Relaxed structures from a DFT study of these cases:
- atomic H on the Ir(100) surface; 1.7 H atoms/nm²
- subsurface interstitial H under the Ir(100) surface; 1.7 H atoms/nm²
- inward diffusion of H at the Ir(100) surface; 1.7 H atoms/nm²
- outward diffusion of H at the Ir(100) surface; 1.7 H atoms/nm²
- the transition state for diffusion of H into the Ir(100) surface; 1.7 H atoms/nm²

They can include metastable forms, forms that only their symmetry keeps from distorting, and reference structures, such as a clean host or a free molecule. Many lattices were held, and may come from another functional. Learned potentials proposed many of the starting structures, and made any amorphous part.

A slab (1 H and 48 Ir atoms), relaxed in rev-vdW-DF2 with the first 16 atoms held:
49
Lattice="7.7231 0 0 0 7.7231 0 0 0 23.2" pbc="T T F"
Ir 1.931 0 5.5
Ir 5.792 0 5.5
Ir 0 1.931 5.5
Ir 3.862 1.931 5.5
Ir 1.931 3.862 5.5
Ir 5.792 3.862 5.5
Ir 0 5.792 5.5
Ir 3.862 5.792 5.5
Ir 0 0 7.431
Ir 3.862 0 7.431
Ir 1.931 1.931 7.431
Ir 5.792 1.931 7.431
Ir 0 3.862 7.431
Ir 3.862 3.862 7.431
Ir 1.931 5.792 7.431
Ir 5.792 5.792 7.431
Ir 1.931 0.002 9.352
Ir 5.792 0.002 9.355
Ir 0.001 1.931 9.351
Ir 3.86 1.931 9.351
Ir 1.931 3.861 9.351
Ir 5.793 3.861 9.355
Ir 0.001 5.793 9.355
Ir 3.861 5.793 9.355
Ir 0.001 0.002 11.288
Ir 3.862 0.002 11.288
Ir 1.931 1.932 11.292
Ir 5.792 1.932 11.28
Ir 0.001 3.863 11.288
Ir 3.862 3.863 11.288
Ir 1.931 5.794 11.28
Ir 5.793 5.794 11.29
Ir 5.793 0.002 13.236
Ir 3.864 1.932 13.232
Ir 7.721 1.931 13.232
Ir 1.931 3.865 13.233
Ir 5.792 3.862 13.236
Ir 0.001 5.794 13.236
Ir 3.862 5.793 13.236
Ir 1.931 7.721 13.232
Ir 0.005 0.006 15.059
Ir 3.856 0.006 15.059
Ir 1.931 1.931 15.057
Ir 5.793 1.932 15.058
Ir 0.006 3.856 15.059
Ir 3.856 3.856 15.059
Ir 1.931 5.794 15.059
Ir 5.792 5.791 15.09
H 5.787 5.779 16.698

A slab (1 H and 48 Ir atoms), relaxed in rev-vdW-DF2 with the first 16 atoms held:
49
Lattice="7.7231 0 0 0 7.7231 0 0 0 23.2" pbc="T T F"
Ir 1.931 0 5.5
Ir 5.792 0 5.5
Ir 0 1.931 5.5
Ir 3.862 1.931 5.5
Ir 1.931 3.862 5.5
Ir 5.792 3.862 5.5
Ir 0 5.792 5.5
Ir 3.862 5.792 5.5
Ir 0 0 7.431
Ir 3.862 0 7.431
Ir 1.931 1.931 7.431
Ir 5.792 1.931 7.431
Ir 0 3.862 7.431
Ir 3.862 3.862 7.431
Ir 1.931 5.792 7.431
Ir 5.792 5.792 7.431
Ir 5.792 0 9.317
Ir 1.931 0 9.353
Ir 0.004 1.935 9.351
Ir 3.857 1.935 9.352
Ir 1.931 3.862 9.358
Ir 5.792 3.862 9.353
Ir 0.004 5.788 9.352
Ir 3.857 5.788 9.352
Ir 0.041 0 11.298
Ir 3.82 0 11.298
Ir 1.931 1.936 11.301
Ir 5.792 1.972 11.298
Ir 0.005 3.861 11.301
Ir 3.856 3.861 11.301
Ir 1.931 5.787 11.301
Ir 5.792 5.751 11.298
H 5.794 0.001 11.389
Ir 1.93 0 13.253
Ir 5.792 0 13.312
Ir 0.004 1.934 13.256
Ir 3.857 1.935 13.256
Ir 1.93 3.861 13.25
Ir 5.792 3.861 13.253
Ir 0.003 5.788 13.256
Ir 3.857 5.788 13.256
Ir 0.013 0 15.089
Ir 3.848 0 15.089
Ir 1.93 1.931 15.083
Ir 5.792 1.944 15.089
Ir 0 3.861 15.083
Ir 3.86 3.861 15.083
Ir 1.93 5.791 15.083
Ir 5.792 5.779 15.089

A slab (1 H and 48 Ir atoms), relaxed in rev-vdW-DF2 with the first 16 atoms held:
49
Lattice="7.7231 0 0 0 7.7231 0 0 0 23.2" pbc="T T F"
Ir 1.931 0 5.5
Ir 5.792 0 5.5
Ir 0 1.931 5.5
Ir 3.862 1.931 5.5
Ir 1.931 3.862 5.5
Ir 5.792 3.862 5.5
Ir 0 5.792 5.5
Ir 3.862 5.792 5.5
Ir 0 0 7.431
Ir 3.862 0 7.431
Ir 1.931 1.931 7.431
Ir 5.792 1.931 7.431
Ir 0 3.862 7.431
Ir 3.862 3.862 7.431
Ir 1.931 5.792 7.431
Ir 5.792 5.792 7.431
Ir 1.93 0.01 9.347
Ir 0.001 1.921 9.347
Ir 5.782 3.862 9.347
Ir 3.871 5.792 9.347
Ir 3.859 1.933 9.356
Ir 1.932 3.861 9.353
Ir 7.722 5.793 9.353
Ir 5.795 7.721 9.356
Ir 7.665 3.803 11.243
Ir 1.989 5.851 11.243
Ir 3.872 0.01 11.301
Ir 7.72 0.003 11.299
Ir 1.934 1.928 11.299
Ir 5.782 1.92 11.301
Ir 3.864 3.859 11.299
Ir 5.79 5.795 11.299
H 0.966 4.827 12.251
Ir 1.929 -0.001 13.247
Ir 0.003 1.931 13.247
Ir 5.793 3.864 13.247
Ir 3.861 5.79 13.247
Ir 5.783 0.009 13.254
Ir 3.871 1.921 13.254
Ir 1.984 3.808 13.323
Ir 7.67 5.846 13.323
Ir 0 0.025 15.1
Ir 1.931 1.905 15.1
Ir 5.799 1.937 15.086
Ir 3.887 3.861 15.1
Ir 7.716 3.854 15.092
Ir 1.939 5.8 15.092
Ir 5.768 5.793 15.1
Ir 3.855 7.716 15.085

A slab (1 H and 48 Ir atoms), relaxed in rev-vdW-DF2 with the first 16 atoms held:
49
Lattice="7.7231 0 0 0 7.7231 0 0 0 23.2" pbc="T T F"
Ir 1.931 0 5.5
Ir 5.792 0 5.5
Ir 0 1.931 5.5
Ir 3.862 1.931 5.5
Ir 1.931 3.862 5.5
Ir 5.792 3.862 5.5
Ir 0 5.792 5.5
Ir 3.862 5.792 5.5
Ir 0 0 7.431
Ir 3.862 0 7.431
Ir 1.931 1.931 7.431
Ir 5.792 1.931 7.431
Ir 0 3.862 7.431
Ir 3.862 3.862 7.431
Ir 1.931 5.792 7.431
Ir 5.792 5.792 7.431
Ir 1.93 0 9.351
Ir 5.789 0.002 9.353
Ir 3.861 1.93 9.352
Ir 7.721 1.934 9.353
Ir 1.933 3.858 9.353
Ir 5.794 3.863 9.352
Ir 0.001 5.793 9.351
Ir 3.864 5.79 9.353
Ir 1.926 1.93 11.291
Ir 5.793 1.931 11.289
Ir 0.004 3.863 11.291
Ir 3.862 3.861 11.289
Ir 1.93 5.794 11.289
Ir 5.793 5.797 11.291
Ir 0.001 7.722 11.289
Ir 3.861 7.719 11.291
Ir 1.951 0.021 13.219
Ir 5.79 0.004 13.226
Ir 3.859 1.928 13.224
Ir 7.72 1.934 13.226
Ir 1.934 3.859 13.226
Ir 5.795 3.865 13.224
Ir 3.864 5.789 13.226
Ir 7.701 5.771 13.218
H 0.963 6.755 14.501
Ir 1.928 1.935 15.062
Ir 5.759 1.965 15.064
Ir 3.895 3.829 15.064
Ir 0.003 3.858 15.062
Ir 5.788 5.795 15.062
Ir 3.866 7.72 15.062
Ir 7.577 0.147 15.186
Ir 2.078 5.647 15.186

A slab (1 H and 48 Ir atoms), relaxed in rev-vdW-DF2 with the first 16 atoms held:
49
Lattice="7.7231 0 0 0 7.7231 0 0 0 23.2" pbc="T T F"
Ir 1.931 0 5.5
Ir 5.792 0 5.5
Ir 0 1.931 5.5
Ir 3.862 1.931 5.5
Ir 1.931 3.862 5.5
Ir 5.792 3.862 5.5
Ir 0 5.792 5.5
Ir 3.862 5.792 5.5
Ir 0 0 7.431
Ir 3.862 0 7.431
Ir 1.931 1.931 7.431
Ir 5.792 1.931 7.431
Ir 0 3.862 7.431
Ir 3.862 3.862 7.431
Ir 1.931 5.792 7.431
Ir 5.792 5.792 7.431
Ir 1.93 0 9.352
Ir 5.792 -0.001 9.355
Ir 0.001 1.931 9.355
Ir 3.859 1.931 9.355
Ir 1.93 3.863 9.352
Ir 5.792 3.864 9.354
Ir 0 5.793 9.352
Ir 3.861 5.793 9.352
Ir 1.93 1.932 11.288
Ir 5.79 1.933 11.269
Ir 0.002 3.867 11.288
Ir 3.856 3.867 11.287
Ir 1.93 5.794 11.293
Ir 5.791 5.793 11.288
Ir 0.003 7.721 11.287
Ir 3.857 7.721 11.288
Ir 0.047 1.933 13.233
Ir 3.811 1.934 13.235
Ir 1.927 3.87 13.243
Ir 5.788 3.911 13.234
Ir 0.004 5.795 13.242
Ir 3.852 5.795 13.243
Ir 1.929 7.719 13.243
Ir 5.791 7.677 13.232
H 5.808 1.916 13.436
Ir 3.852 0 15.079
Ir 1.924 1.935 15.079
Ir 3.853 3.869 15.079
Ir 7.722 3.871 15.079
Ir 1.927 5.794 15.071
Ir 5.788 5.799 15.078
Ir 0.001 7.722 15.081
Ir 5.786 1.936 15.156

A slab (1 H and 48 Ir atoms), relaxed in rev-vdW-DF2 with the first 16 atoms held:
49
Lattice="7.7231 0 0 0 7.7231 0 0 0 23.2" pbc="T T F"
Ir 1.931 0 5.5
Ir 5.792 0 5.5
Ir 0 1.931 5.5
Ir 3.862 1.931 5.5
Ir 1.931 3.862 5.5
Ir 5.792 3.862 5.5
Ir 0 5.792 5.5
Ir 3.862 5.792 5.5
Ir 0 0 7.431
Ir 3.862 0 7.431
Ir 1.931 1.931 7.431
Ir 5.792 1.931 7.431
Ir 0 3.862 7.431
Ir 3.862 3.862 7.431
Ir 1.931 5.792 7.431
Ir 5.792 5.792 7.431
Ir 1.93 0.001 9.354
Ir 0.003 1.931 9.353
Ir 3.858 1.93 9.352
Ir 1.931 3.861 9.354
Ir 5.792 3.864 9.353
Ir 0 5.792 9.354
Ir 3.861 5.792 9.354
Ir 5.792 7.719 9.352
Ir 5.792 1.93 11.246
Ir 1.93 1.93 11.291
Ir 0.005 3.866 11.291
Ir 3.855 3.867 11.291
Ir 1.93 5.792 11.296
Ir 5.792 5.79 11.29
Ir 0.005 7.716 11.29
Ir 3.855 7.716 11.29
H 5.748 1.883 13.102
Ir 0.04 1.929 13.249
Ir 1.929 3.865 13.245
Ir 5.792 3.9 13.249
Ir 0.004 5.789 13.244
Ir 3.854 5.791 13.244
Ir 1.93 7.717 13.244
Ir 3.813 1.933 13.251
Ir 5.793 7.673 13.251
Ir 1.928 1.927 15.086
Ir 5.794 1.931 15.118
Ir 0.003 3.863 15.084
Ir 3.854 3.867 15.087
Ir 1.929 5.79 15.073
Ir 5.789 5.789 15.085
Ir 0.006 7.715 15.086
Ir 3.853 7.715 15.086
